Relaxed surfaces of LiBi3O8 (Immm)

Miller indices refer to the conventional cell with roughly a = 6.7 Å, b = 7.0 Å, c = 6.6 Å. A slab's termination, or an adsorbate's site, needn't be the most stable one. Unless it was free, the lattice is the bulk crystal's, which may come from another functional.

A (110) slab (18 Bi, 6 Li and 48 O atoms), relaxed in r2SCAN+rVV10:
72
Lattice="6.5669 0 0 0 9.6905 0 0 0 28.9885" pbc="T T F"
O 4.782 2.618 6.456
Bi 3.261 0.047 7.184
O 4.87 3.566 7.27
O 1.671 8.712 7.987
O 4.903 8.807 7.996
Li 0.033 9.54 8.369
O 0.273 1.693 8.522
O 3.252 1.593 8.644
O 3.295 6.258 8.575
O 6.563 6.376 8.674
Bi 5.132 2.682 9.522
Bi 1.706 7.241 9.522
Bi 4.873 7.275 9.507
Bi 1.704 2.421 9.829
O 0.011 8.478 10.319
O 3.295 3.64 10.404
O 0.214 3.731 10.375
O 3.295 8.348 10.39
O 5.097 1.199 11
O 4.933 5.942 11.114
O 1.665 6.042 11.218
O 1.679 1.024 11.255
Li 3.264 0.03 12.046
Bi 6.527 0.077 12.037
Li 0.025 5.066 12.061
Bi 3.297 5.062 12.063
O 1.676 3.986 12.851
O 4.925 4.015 12.856
O 1.602 8.843 12.942
O 4.893 8.844 12.901
O 3.319 1.554 13.539
O 0.004 1.638 13.552
O 6.543 6.438 13.618
O 3.27 6.506 13.648
Bi 1.74 2.625 14.417
Bi 4.867 2.638 14.42
Bi 1.538 7.508 14.522
Bi 4.977 7.495 14.519
O 0.007 3.627 15.291
O 3.302 3.695 15.32
O 3.274 8.494 15.386
O 6.525 8.579 15.399
O 1.677 1.289 15.997
O 4.952 1.288 16.037
O 1.602 6.147 16.088
O 4.92 6.118 16.083
Li 0.015 0.414 16.893
Bi 3.318 0.364 16.902
Li 3.252 5.067 16.877
Bi 6.547 5.07 16.876
O 1.613 4.09 17.72
O 1.598 9.108 17.683
O 4.912 4.19 17.824
O 4.747 8.933 17.94
O 6.55 1.784 18.548
O 6.549 6.493 18.534
O 3.267 1.655 18.619
O 3.063 6.402 18.565
Bi 1.573 7.712 19.11
Bi 1.572 2.892 19.416
Bi 4.971 2.857 19.431
Bi 4.712 7.45 19.419
O 3.282 3.757 20.264
O 0.025 8.54 20.296
O 6.55 3.874 20.363
O 3.004 8.441 20.417
Li 3.245 0.593 20.57
O 4.942 1.326 20.943
O 1.607 1.421 20.951
O 4.975 6.576 21.676
Bi 0.017 0.396 21.755
O 5.053 7.528 22.487

A (110) slab (9 Bi, 3 Li and 24 O atoms), relaxed in r2SCAN+rVV10 with the first 16 atoms held:
36
Lattice="5.853 0 0 -2.169 5.4363 0 0 0 28.4635" pbc="T T F"
O 1.535 0.933 11.548
O 3.386 3.664 11.548
O 4.439 0.958 12.125
O 0.472 3.646 12.073
Bi 2.692 0.064 13.039
Bi 4.622 2.912 13.039
O 2.876 2.017 13.954
O -1.18 4.766 14.006
O -0.074 2.043 14.531
O 1.759 4.748 14.531
Li 5.599 0.172 15.461
Bi 1.588 2.89 15.461
O 1.418 1.032 16.391
O 3.251 3.737 16.391
O 4.356 1.014 16.916
O 0.301 3.763 16.968
O 4.482 0.929 7.049
O 0.283 3.775 7.05
Bi 2.915 0.064 8.17
Bi 4.705 2.705 8.17
O 2.762 2.094 8.798
O -1.156 4.75 9.015
O -0.045 1.955 9.702
O 1.851 4.753 9.702
Bi 5.726 0.086 10.662
Li 1.66 2.842 10.668
Bi 2.652 0.28 17.895
Bi 4.407 2.869 17.895
O 2.649 2.172 18.808
O -1.305 4.851 18.753
O -0.305 2.151 19.453
O 1.573 4.922 19.453
Bi 5.537 0.214 20.345
Li 1.589 2.89 20.325
O 1.16 1.145 21.314
O 3.051 3.935 21.314

A (101) slab (18 Bi, 6 Li and 48 O atoms), relaxed in r2SCAN+rVV10:
72
Lattice="5.853 0 0 -2.4227 11.1921 0 0 0 28.5736" pbc="T T F"
O 1.489 3.94 7.088
O 0.161 4.274 7.463
O 0.955 7.711 7.498
O 1.435 9.01 7.517
Li 1.501 5.821 7.552
Bi 2.761 2.28 8.237
Bi -1.291 7.935 8.39
O 3.287 10.853 9.168
O 2.691 0.326 9.399
O 1.593 5.462 9.396
O 4.456 6.011 9.412
O 1.077 2.405 9.52
Bi -0.1 4.251 9.646
Bi 1.564 9.754 9.639
O 3.954 3.184 9.651
O 2.85 8.04 9.784
O -0.235 8.711 9.925
Bi 1.014 0.556 10.715
Bi 2.807 6.251 10.884
O 5.147 1.166 11.745
O -0.404 4.221 11.672
O 1.295 9.799 11.692
Li 3.854 2.845 11.889
O 1.081 6.827 11.943
O 2.56 4.488 11.972
Li -0.265 8.454 11.998
O -1.595 10.072 11.95
O 2.24 1.513 12.125
O 4.059 7.084 12.299
Bi 2.581 10.69 13.031
Bi 0.888 5.113 13.087
O 3.746 2.671 13.967
O -0.364 8.247 14.076
Bi 2.038 1.5 14.202
O 0.769 3.267 14.2
O 2.5 8.863 14.252
O 0.877 10.945 14.322
O -0.822 5.349 14.373
Bi 3.761 7.116 14.372
O 0.31 0.369 14.497
O 2.054 5.946 14.606
Bi 4.912 3.503 15.486
Bi 0.796 9.118 15.543
O 1.741 1.532 16.274
O 3.56 7.103 16.449
Li 0.211 0.162 16.575
O 4.719 1.789 16.631
O 3.24 4.128 16.601
O -0.881 9.736 16.623
Li 1.946 5.771 16.684
O 0.652 7.45 16.829
O 0.351 4.395 16.901
O 2.082 10.01 16.882
Bi 2.993 2.365 17.69
Bi -1.067 8.061 17.859
O -2.241 11.097 18.648
O 2.95 0.577 18.79
Bi 0.046 4.366 18.928
O 1.845 5.432 18.922
Bi 1.813 10.054 18.935
O -1.13 6.211 19.054
O 1.344 2.606 19.162
O 4.206 3.155 19.178
O 3.109 8.29 19.175
O 0.09 8.955 19.405
Bi 1.238 0.681 20.183
Bi 3.038 6.336 20.337
Li 4.299 2.795 21.022
O 4.844 0.905 21.075
O -0.214 4.342 21.11
O 1.942 10.798 21.057
O 4.31 4.677 21.486

A (211) slab (24 Bi, 8 Li and 64 O atoms), relaxed in r2SCAN+rVV10:
96
Lattice="9.5688 0 0 0.5552 11.6928 0 0 0 25.4777" pbc="T T F"
Bi 7.377 1.904 7.307
O 3.496 4.594 7.374
O 8.535 0.278 7.612
O 9.353 6.107 7.574
Bi 0.887 7.881 7.628
O 4.808 11.107 7.576
O 3.504 5.78 7.887
O 3.42 0.269 8.03
Bi 1.533 2.887 7.952
O 8.94 3.23 7.979
O 8.844 9.011 8.222
O 6.085 7.938 8.855
O 6.167 2.071 8.962
Li 5.597 9.694 8.952
O 1.548 10.457 9.087
Bi 8.797 5.043 9.248
O 6.74 5.125 9.17
O 1.311 4.496 9.277
Bi 9.057 10.711 9.326
O 6.932 10.919 9.422
O 1.714 7.542 9.505
O 1.523 1.718 9.609
Li 5.671 3.73 9.664
Bi 2.796 5.877 10.077
Bi 2.967 11.582 10.084
O 3.942 4.122 10.304
O 4.279 9.995 10.332
Bi 6.539 6.886 10.429
O 8.351 0.781 10.488
O 8.632 6.717 10.476
Bi 6.279 0.856 10.692
O 4.1 1.16 10.802
O 8.696 3.734 10.9
O 4.334 7.05 10.914
O 9.033 9.568 11.139
Li 0.243 2 11.329
Li 0.553 7.838 11.439
O 6.002 2.788 11.659
O 1.625 6.073 11.742
O 1.366 0.275 11.813
O 6.312 8.575 11.875
Bi 3.845 2.932 12.023
O 6.425 5.643 12.115
Bi 4.2 8.829 12.082
O 1.772 3.119 12.19
O 2.118 9.043 12.199
O 6.821 11.476 12.451
Bi 7.587 3.981 12.642
Bi 7.877 9.683 12.835
O 8.642 2.188 13.027
O 3.776 4.622 13.279
O 4.123 10.545 13.288
Bi 1.695 4.835 13.396
O 9.039 8.021 13.363
Bi 2.05 10.732 13.454
O 9.152 5.089 13.603
O 3.973 1.697 13.664
O 4.27 7.591 13.735
O 9.462 10.876 13.819
Li 5.342 5.826 14.039
Li 5.652 11.665 14.149
O 6.43 4.096 14.338
O 1.561 6.614 14.564
O 6.768 9.93 14.578
O 1.239 0.811 14.676
Bi 8.629 1.116 14.786
O 6.558 1.191 14.989
Bi 8.925 6.779 15.049
O 6.832 6.947 15.002
O 1.616 3.669 15.146
O 1.953 9.542 15.174
Bi 2.927 2.082 15.394
Bi 3.099 7.787 15.4
Li 9.792 9.934 15.814
O 3.817 0.253 15.868
O 4.181 6.123 15.973
O 8.531 2.745 16.056
Bi 6.406 2.953 16.152
Bi 6.666 8.621 16.229
O 4.584 9.168 16.201
O 8.724 8.539 16.308
O 4.347 3.207 16.39
Li 0.298 3.97 16.526
O 9.297 11.593 16.516
O 9.379 5.726 16.623
O 6.62 4.653 17.256
O 1.919 1.702 17.447
O 6.523 10.435 17.499
Bi 4.362 10.777 17.525
O 2.39 7.885 17.59
O 6.373 1.693 17.866
O 1.086 2.557 17.901
Bi 5.008 5.783 17.85
O 6.111 7.557 17.904
O 2.398 9.07 18.103
Bi 7.531 0.067 18.171

A (010) slab (9 Bi, 3 Li and 24 O atoms), relaxed in r2SCAN+rVV10:
36
Lattice="6.5669 0 0 0 6.743 0 0 0 24.1981" pbc="T T F"
O 0 0 7.152
O 3.283 0 7.303
Bi 1.585 0 8.507
Bi 4.982 0 8.507
O 1.621 2.107 8.503
O 4.946 2.107 8.503
O 1.621 4.636 8.503
O 4.946 4.636 8.503
Bi 0 3.372 8.699
Li 3.283 3.372 8.732
O 0 0 9.912
O 3.283 0 9.961
O 3.283 3.372 10.705
O 0 3.372 10.789
Li 0 0 12.099
Bi 3.283 0 12.099
O 1.635 1.313 12.099
O 4.932 1.313 12.099
Bi 1.728 3.372 12.099
Bi 4.839 3.372 12.099
O 1.635 5.43 12.099
O 4.932 5.43 12.099
O 0 3.372 13.409
O 3.283 3.372 13.493
O 3.283 0 14.237
O 0 0 14.286
Bi 0 3.372 15.499
Li 3.283 3.372 15.467
Bi 1.585 0 15.691
Bi 4.982 0 15.691
O 1.621 2.107 15.695
O 4.946 2.107 15.695
O 1.621 4.636 15.695
O 4.946 4.636 15.695
O 3.283 0 16.896
O 0 0 17.046
